Relaxed structures: F-43m BAs(110) on P3121 AlAsO4(01-12)

4 cells of BAs(110) on 1 of AlAsO4(01-12), with [001] along [2-1-10]; the film is strained by +4.4% and +3.7% in the plane and −0.9% along its normal. The learned potential PET-MAD placed the film on the substrate, for up to three pairs of terminations. DFT then relaxed up to 6 Å on each side of the interface, with the rest of the substrate held and the rest of the film rigid, and the same atoms of each slab alone.

The interface (18 Al, 74 As, 56 B and 72 O atoms), relaxed in r2SCAN+rVV10:
220
Lattice="4.9585 0 0 0 14.1191 0 0 0 57.6" pbc="T T F"
O 3.459 9.316 7.273
O 2.095 3.025 7.739
O 4.76 0.698 8.178
O 4.281 5.431 8.167
O 1.508 7.55 8.19
As 2.613 8.801 8.546
As 3.171 4.163 8.573
Al 0.727 2.214 8.656
O 2.534 13.107 8.722
Al 0.78 6.212 9.03
O 0.008 12.183 9.035
As 4.095 13.603 9.13
O 4.285 3.105 9.275
O 1.953 4.907 9.437
O 1.782 10.094 9.364
Al 1.63 11.778 9.456
O 3.569 8.296 9.896
O 1.459 1.613 10.126
O 0.967 6.855 10.681
O 3.972 13.967 10.786
O 1.796 12.07 11.425
Al 3.614 8.933 11.508
O 4.242 5.036 11.594
As 1.125 1.987 11.724
O 4.547 10.475 11.832
Al 2.819 13.523 12.022
O 1.927 3.401 12.101
As 0.222 6.349 12.07
O 4.486 2.2 12.163
O 2.071 9.417 12.222
O 1.722 0.654 12.542
Al 3.6 3.691 12.459
O 4.238 7.649 12.526
As 1.114 10.758 12.45
O 1.236 5.972 13.363
O 3.72 13.052 13.437
O 1.241 11.162 14.082
O 3.716 4.123 14.156
O 1.759 2.447 14.993
O 4.201 9.442 14.978
Al 1.12 6.404 15.06
As 3.593 13.457 15.069
O 4.437 0.767 15.364
O 2.001 7.886 15.386
As 2.731 3.742 15.464
Al 0.239 10.801 15.464
O 2.001 13.716 15.541
O 4.437 6.716 15.563
Al 1.12 1.079 15.868
O 1.759 5.036 15.935
As 3.593 8.146 15.859
O 4.201 12.161 15.95
O 3.716 3.36 16.772
O 1.241 10.44 16.846
O 3.72 8.55 17.49
O 1.236 1.511 17.564
O 1.722 6.83 18.386
O 4.238 13.954 18.401
Al 3.6 3.792 18.468
As 1.114 10.845 18.477
O 4.48 5.274 18.795
O 1.958 12.274 18.773
As 0.252 1.13 18.872
Al 2.718 8.189 18.872
O 4.48 11.104 18.95
O 1.958 4.104 18.972
O 4.238 2.424 19.343
As 1.114 5.533 19.267
Al 3.6 12.586 19.276
O 1.722 9.549 19.358
O 1.236 0.748 20.18
O 3.72 7.828 20.254
O 1.241 5.938 20.899
O 3.716 13.018 20.973
O 1.741 11.359 21.773
Al 1.111 1.202 21.874
As 3.651 8.214 21.884
O 4.253 4.201 22.122
O 4.494 9.632 22.201
As 2.701 12.659 22.248
O 2.008 2.668 22.27
O 4.426 1.475 22.379
Al 0.345 5.579 22.368
O 2.072 8.484 22.375
Al 1.184 9.97 22.661
O 1.741 13.945 22.725
As 3.58 2.846 22.834
O 4.265 6.937 22.767
O 3.658 12.282 23.549
O 1.486 5.356 23.701
O 1.366 10.39 24.372
O 3.609 2.993 24.503
O 4.691 8.525 25.314
Al 3.352 12.563 25.26
As 1.316 5.563 25.358
O 1.353 1.429 25.596
As 0.318 10.07 25.627
O 4.663 5.859 25.719
O 1.691 12.805 25.726
O 4.252 13.979 25.7
O 3.918 10.992 25.789
Al 2.574 2.638 25.876
O 2.161 6.911 25.946
O 1.754 4.188 26.201
Al 3.831 7.324 26.224
As 0.842 0.007 26.384
O 1.188 10.183 27.121
O 3.282 2.1 27.347
B 0.477 10.358 28.373
As 4.149 12.166 28.399
As 4.24 5.066 28.541
As 4.233 8.472 28.511
B 0.416 13.938 28.457
As 4.278 1.658 28.674
B 0.334 3.407 29.009
B 0.291 6.771 29.023
As 1.766 10.376 30.076
B 3.019 12.139 30.122
As 1.769 13.912 30.095
As 1.85 6.834 30.235
B 2.969 8.607 30.184
B 2.981 1.538 30.258
As 1.864 3.33 30.251
B 3.014 5.082 30.269
As 4.249 8.634 31.842
B 0.528 10.389 31.804
As 4.23 12.146 31.827
B 0.526 13.896 31.82
As 4.264 1.532 31.887
B 0.494 3.314 31.889
As 4.266 5.085 31.897
B 0.492 6.857 31.88
B 2.998 1.557 33.53
As 1.773 3.322 33.529
B 2.998 5.087 33.53
As 1.773 6.852 33.529
B 2.998 8.617 33.53
As 1.773 10.382 33.529
B 2.998 12.147 33.53
As 1.773 13.912 33.529
As 4.253 1.558 35.204
B 0.518 3.322 35.205
As 4.253 5.087 35.204
B 0.518 6.852 35.205
As 4.253 8.617 35.204
B 0.518 10.382 35.205
As 4.253 12.147 35.204
B 0.518 13.912 35.205
B 2.998 1.557 36.88
As 1.773 3.322 36.879
B 2.998 5.087 36.88
As 1.773 6.852 36.879
B 2.998 8.617 36.88
As 1.773 10.382 36.879
B 2.998 12.147 36.88
As 1.773 13.912 36.879
As 4.253 1.558 38.554
B 0.518 3.322 38.555
As 4.253 5.087 38.554
B 0.518 6.852 38.555
As 4.253 8.617 38.554
B 0.518 10.382 38.555
As 4.253 12.147 38.554
B 0.518 13.912 38.555
B 2.998 1.557 40.23
As 1.773 3.322 40.229
B 2.998 5.087 40.23
As 1.773 6.852 40.229
B 2.998 8.617 40.23
As 1.773 10.382 40.229
B 2.998 12.147 40.23
As 1.773 13.912 40.229
As 4.253 1.558 41.904
B 0.518 3.322 41.905
As 4.253 5.087 41.904
B 0.518 6.852 41.905
As 4.253 8.617 41.904
B 0.518 10.382 41.905
As 4.253 12.147 41.904
B 0.518 13.912 41.905
B 2.998 1.557 43.58
As 1.773 3.322 43.579
B 2.998 5.087 43.58
As 1.773 6.852 43.579
B 2.998 8.617 43.58
As 1.773 10.382 43.579
B 2.998 12.147 43.58
As 1.773 13.912 43.579
As 4.253 1.558 45.254
B 0.518 3.322 45.255
As 4.253 5.087 45.254
B 0.518 6.852 45.255
As 4.253 8.617 45.254
B 0.518 10.382 45.255
As 4.253 12.147 45.254
B 0.518 13.912 45.255
B 2.986 1.556 46.925
As 1.761 3.323 46.927
B 2.986 5.086 46.925
As 1.761 6.853 46.927
B 2.986 8.616 46.925
As 1.761 10.382 46.927
B 2.986 12.145 46.925
As 1.761 13.912 46.927
As 4.306 1.56 48.613
B 0.518 3.322 48.609
As 4.306 5.09 48.613
B 0.518 6.852 48.609
As 4.306 8.62 48.613
B 0.518 10.382 48.609
As 4.306 12.149 48.613
B 0.518 13.912 48.609
B 2.744 1.565 49.86
B 2.744 5.095 49.86
B 2.744 8.624 49.86
B 2.744 12.154 49.86
As 1.757 3.327 50.341
As 1.757 6.857 50.341
As 1.757 10.387 50.341
As 1.757 13.917 50.341

The strained slab of F-43m BAs(110) alone (56 As and 56 B atoms), relaxed in r2SCAN+rVV10:
112
Lattice="4.9585 0 0 0 14.1191 0 0 0 35.84" pbc="T T F"
As 4.217 1.556 6.966
As 4.217 5.085 6.966
As 4.217 8.615 6.966
As 4.218 12.146 6.966
B 0.242 3.321 7.474
B 0.242 6.85 7.474
B 0.242 10.38 7.473
B 0.242 13.91 7.473
B 2.99 1.555 8.712
As 1.818 3.32 8.707
B 2.99 5.085 8.712
As 1.817 6.851 8.707
B 2.99 8.616 8.712
As 1.817 10.38 8.707
B 2.99 12.145 8.711
As 1.817 13.91 8.707
As 4.237 1.556 10.382
B 0.493 3.321 10.387
As 4.237 5.086 10.382
B 0.493 6.852 10.388
As 4.236 8.616 10.381
B 0.493 10.381 10.388
As 4.236 12.146 10.381
B 0.493 13.911 10.387
B 2.984 1.557 12.058
As 1.76 3.322 12.057
B 2.984 5.086 12.058
As 1.76 6.851 12.057
B 2.984 8.616 12.058
As 1.76 10.381 12.057
B 2.984 12.146 12.058
As 1.76 13.911 12.057
As 4.239 1.557 13.732
B 0.505 3.321 13.733
As 4.239 5.087 13.732
B 0.505 6.851 13.733
As 4.239 8.616 13.732
B 0.505 10.381 13.733
As 4.239 12.146 13.732
B 0.505 13.911 13.733
B 2.984 1.557 15.408
As 1.76 3.322 15.407
B 2.984 5.086 15.408
As 1.76 6.851 15.407
B 2.984 8.616 15.408
As 1.76 10.381 15.407
B 2.984 12.146 15.408
As 1.76 13.911 15.407
As 4.239 1.557 17.082
B 0.505 3.321 17.082
As 4.239 5.087 17.082
B 0.505 6.851 17.082
As 4.239 8.616 17.082
B 0.505 10.381 17.082
As 4.239 12.146 17.082
B 0.505 13.911 17.082
B 2.984 1.557 18.758
As 1.76 3.322 18.757
B 2.984 5.086 18.758
As 1.76 6.851 18.757
B 2.984 8.616 18.758
As 1.76 10.381 18.757
B 2.984 12.146 18.758
As 1.76 13.911 18.757
As 4.239 1.557 20.432
B 0.505 3.321 20.433
As 4.239 5.087 20.432
B 0.505 6.851 20.433
As 4.239 8.616 20.432
B 0.505 10.381 20.433
As 4.239 12.146 20.432
B 0.505 13.911 20.433
B 2.984 1.557 22.108
As 1.76 3.322 22.107
B 2.984 5.086 22.108
As 1.76 6.851 22.107
B 2.984 8.616 22.108
As 1.76 10.381 22.107
B 2.984 12.146 22.108
As 1.76 13.911 22.107
As 4.239 1.557 23.782
B 0.505 3.321 23.782
As 4.239 5.087 23.782
B 0.505 6.851 23.782
As 4.239 8.616 23.782
B 0.505 10.381 23.782
As 4.239 12.146 23.782
B 0.505 13.911 23.782
B 2.973 1.555 25.453
As 1.748 3.322 25.454
B 2.973 5.085 25.453
As 1.748 6.852 25.454
B 2.973 8.615 25.453
As 1.748 10.382 25.454
B 2.973 12.145 25.453
As 1.748 13.911 25.454
As 4.293 1.559 27.141
B 0.504 3.321 27.137
As 4.293 5.089 27.141
B 0.504 6.851 27.137
As 4.293 8.619 27.141
B 0.504 10.381 27.137
As 4.293 12.148 27.141
B 0.504 13.911 27.137
B 2.731 1.564 28.388
B 2.731 5.094 28.388
B 2.731 8.623 28.388
B 2.731 12.153 28.388
As 1.744 3.326 28.869
As 1.744 6.856 28.869
As 1.744 10.386 28.869
As 1.744 13.916 28.869
